Relaxed point defects in ZnSe2Al (P-3m1)

Each is one defect in a periodic cell, named by the atoms that it adds and removes. Nearby atoms may have rearranged, and its site needn't be the most stable one. Unless it was free, the lattice is the bulk crystal's, which may come from another functional.

One Zn vacancy (Al18Se36Zn17), relaxed in r2SCAN+rVV10:
71
Lattice="-11.5773 0 0 5.7887 -10.0263 0 -17.366 10.0263 14.779" pbc="T T T"
Zn 0.002 -6.685 1.2
Zn -5.787 -3.343 1.211
Zn -7.643 -6.711 1.28
Zn -3.931 -6.711 1.28
Zn -9.631 -3.266 1.281
Zn -1.942 -3.266 1.28
Zn -7.776 -0.052 1.281
Zn -3.798 -0.052 1.28
Se -5.787 -7.959 2.281
Se -1.926 -7.798 2.339
Se 1.929 -7.798 2.339
Se 0.002 -4.459 2.339
Se -9.784 -1.035 2.28
Se -1.79 -1.035 2.281
Se -7.714 -4.456 2.373
Se -3.859 -4.456 2.372
Se -5.786 -1.117 2.373
Al -13.506 -1.117 4.562
Al -9.643 -1.117 4.562
Al -11.575 2.229 4.562
Al -7.708 -4.453 4.68
Al -3.865 -4.453 4.68
Al -11.575 -4.446 4.652
Al -5.786 -1.125 4.68
Al -15.424 2.221 4.652
Al -7.726 2.221 4.652
Se -9.649 -5.574 5.705
Se -5.786 -5.595 5.706
Se -1.923 -5.574 5.705
Se -11.575 -2.217 5.669
Se -7.736 -2.218 5.707
Se -3.836 -2.218 5.706
Se -13.494 1.106 5.669
Se -9.656 1.106 5.669
Se -5.786 1.117 5.705
Se -17.364 -1.115 9.051
Se -13.501 -1.112 9.078
Se -9.651 -1.112 9.078
Se -19.291 2.229 9.066
Se -15.438 2.229 9.067
Se -11.576 2.222 9.078
Se -21.224 5.569 9.05
Se -17.364 5.566 9.066
Se -13.505 5.569 9.051
Al -15.443 -2.234 10.115
Al -11.576 -2.25 10.111
Al -7.708 -2.234 10.115
Al -17.364 1.1 10.125
Al -13.523 1.123 10.111
Al -9.628 1.124 10.111
Al -19.305 4.462 10.125
Al -15.423 4.462 10.125
Al -11.576 4.465 10.115
Se -17.363 1.117 12.432
Se -21.127 1.169 12.449
Se -13.6 1.168 12.449
Se -23.151 4.46 12.42
Se -19.288 4.452 12.432
Se -15.437 4.452 12.432
Se -17.364 7.686 12.449
Se -25.078 7.795 12.42
Se -21.227 7.793 12.42
Zn -11.574 -0.002 12.694
Zn -17.362 3.34 13.63
Zn -23.153 6.683 13.63
Zn -19.195 -0.067 13.708
Zn -15.531 -0.069 13.707
Zn -21.23 3.459 13.708
Zn -13.494 3.459 13.707
Zn -19.399 6.63 13.708
Zn -15.328 6.631 13.708
